Relaxed surfaces of ZnSiAs2 (I-42d)

Miller indices refer to the conventional cell with roughly a = 5.6 Å, c = 10.8 Å. A slab's termination, or an adsorbate's site, needn't be the most stable one. Unless it was free, the lattice is the bulk crystal's, which may come from another functional.

A (110) slab (12 As, 6 Si and 6 Zn atoms), relaxed in r2SCAN+rVV10:
24
Lattice="6.6712 0 0 -2.0466 6.3496 0 0 0 23.8717" pbc="T T F"
As 2.365 5.622 6.52
As -0.088 2.36 6.903
Si 6.302 0.088 7.42
Zn 2.104 3.399 7.409
Zn 1.484 6.272 8.777
Si -0.953 3.153 8.939
As -0.866 5.512 8.879
As 3.507 2.351 9.068
As 0.151 2.395 10.898
As 2.422 5.456 10.919
Zn -1.966 6.323 10.945
Si 2.395 3.105 11.005
Zn -0.943 3.148 12.926
Si 1.371 6.279 12.867
As 3.446 2.282 12.952
As -0.872 5.57 12.974
As 2.484 5.526 14.804
Si -1.977 6.328 14.933
As 0.157 2.338 14.992
Zn 2.507 3.098 15.094
Zn 3.127 0.224 16.463
Si 5.279 3.263 16.452
As -1.111 5.535 16.968
As 3.388 2.447 17.352

A (100) slab (16 As, 8 Si and 8 Zn atoms), relaxed in r2SCAN+rVV10:
32
Lattice="5.5545 0 0 0 10.7851 0 0 0 25.0489" pbc="T T F"
As 4.471 10.187 6.828
As 0.76 1.151 6.992
Si 2.719 0.167 8.33
Si 5.161 2.767 8.443
Zn 5.192 8.579 8.475
Zn 3.444 4.506 8.595
As 1.287 3.965 9.638
As 4.2 6.67 9.659
As 1.555 9.368 9.66
As 4.008 1.347 9.894
Si 0.085 5.396 11.074
Si 2.829 8.007 11.084
Zn 0.007 10.696 11.062
Zn 2.646 2.739 11.251
As 1.473 6.686 12.434
As 4.256 4.038 12.518
As 4.076 9.431 12.531
As 1.304 1.294 12.615
Zn 0.131 8.132 13.798
Si 2.692 0.003 13.975
Si 5.503 2.615 13.964
Zn 2.771 5.304 13.987
As 4.324 6.74 15.155
As 4.131 1.278 15.39
As 1.222 3.976 15.389
As 1.491 9.358 15.411
Zn 4.887 9.898 16.454
Zn 3.14 3.186 16.573
Si 3.171 8.16 16.606
Si 0.058 5.56 16.719
As 2.018 6.543 18.057
As 3.861 4.795 18.221

A (211) slab (20 As, 10 Si and 10 Zn atoms), relaxed in r2SCAN+rVV10 with the first 14 atoms held:
40
Lattice="6.6712 0 0 -0.2657 10.3024 0 0 0 25.6712" pbc="T T F"
As 2.08 2.235 10.869
Si 3.07 8.056 11.206
As 0.857 8.77 11.439
Si 2.047 4.373 11.811
As 6.505 5.043 12.149
Zn 1.023 0.689 12.416
As 5.415 1.443 12.789
Zn 6.406 7.308 13.022
As 4.126 8.105 13.289
Si 5.382 3.624 13.627
As 3.17 4.337 13.86
Si 4.093 10.243 14.232
As 2.146 0.611 14.569
Zn 3.07 6.559 14.837
Si 4.494 3.798 7.03
As 2.14 3.617 7.107
As 0.781 0.112 7.683
As 6.268 6.768 8.065
Zn 2.669 9.762 8.219
Zn 1.659 5.649 8.396
Si 1.046 2.28 8.714
As 5.452 2.894 8.984
Si -0.159 8.725 9.268
Zn 5.516 5.239 9.841
As 4.321 9.493 9.83
As 3.154 5.868 10.343
Zn 4.36 1.514 10.594
As 0.806 7.333 15.092
Zn 2.166 2.855 15.549
As 6.516 3.659 15.748
Si 0.778 9.401 16.148
As 5.194 10.293 16.359
Si -0.141 5.857 16.591
Zn 4.92 2.349 16.958
As 4.348 6.539 16.991
Zn 3.698 8.791 17.478
Si 2.885 5.052 17.882
As 2.829 2.805 18.019
As 1.49 8.833 18.385
As 1.039 6.335 18.626

A (103) slab (16 As, 8 Si and 8 Zn atoms), relaxed in r2SCAN+rVV10 with the first 12 atoms held:
32
Lattice="5.5545 0 0 -2.7772 9.9245 0 0 0 25.6349" pbc="T T F"
As 1.389 5.36 10.786
Zn 2.777 7.325 11.12
As 1.309 9.223 11.497
Zn 0 1.197 11.874
As 4.166 3.162 12.208
Si 0 4.994 12.629
As -1.309 6.892 13.006
Si 0 8.79 13.383
As 1.389 0.697 13.804
Zn 2.777 2.662 14.138
As 1.309 4.56 14.515
Zn 2.777 6.459 14.892
As 2.071 5.606 7.088
As 1.236 9.675 7.486
Si 2.574 7.74 7.877
Zn -0.438 1.814 8.245
As 3.884 4.134 8.281
Zn 0.161 5.669 8.747
As -1.184 7.679 9.257
Si 0.023 9.66 9.554
As 1.419 1.662 9.866
Si 2.802 3.57 10.323
As 1.441 8.448 15.204
Si 0.122 0.307 15.785
As 4.256 2.194 16.022
Si -0.056 4.122 16.467
As -1.396 6.028 16.903
Zn -0.093 8.084 17.044
Zn 2.4 1.896 17.539
Si 2.016 6.076 17.814
As -1.636 9.789 17.827
As 1.292 3.908 18.349

A (110) slab (20 As, 10 Si and 10 Zn atoms), relaxed in r2SCAN+rVV10 with the first 16 atoms held:
40
Lattice="6.6712 0 0 -2.0466 6.3496 0 0 0 31.7269" pbc="T T F"
Si 3.336 0 12.918
As 3.369 2.336 12.861
Zn -1.023 3.175 12.918
As -0.924 5.601 12.974
As 2.412 5.601 14.825
Si 0 0 14.882
As 0.033 2.336 14.938
Zn 2.312 3.175 14.882
Zn 3.336 0 16.845
Si -1.023 3.175 16.845
As -0.99 5.51 16.789
As 3.435 2.427 16.902
Zn 0 0 18.809
As 0.1 2.427 18.753
Si 2.312 3.175 18.809
As 2.346 5.51 18.866
As 2.271 5.68 6.526
As -0.18 2.403 6.878
Si 6.217 0.135 7.414
Zn 2.009 3.443 7.376
Zn 1.403 6.318 8.8
Si 5.632 3.196 8.916
As -0.949 5.556 8.876
As 3.419 2.403 9.023
Zn 0.006 0.013 10.949
As 0.062 2.438 10.873
Si 2.298 3.158 10.948
As 2.339 5.513 10.957
As 3.362 2.338 20.77
Zn -1.018 3.188 20.778
Si 1.274 6.333 20.779
As -0.961 5.613 20.854
As 2.395 5.578 22.704
Si 6.655 0.022 22.811
As 0.074 2.381 22.851
Zn 2.426 3.143 22.927
Si 5.194 3.31 24.313
Zn 3.033 0.268 24.351
As -1.203 5.577 24.849
As 3.294 2.506 25.201
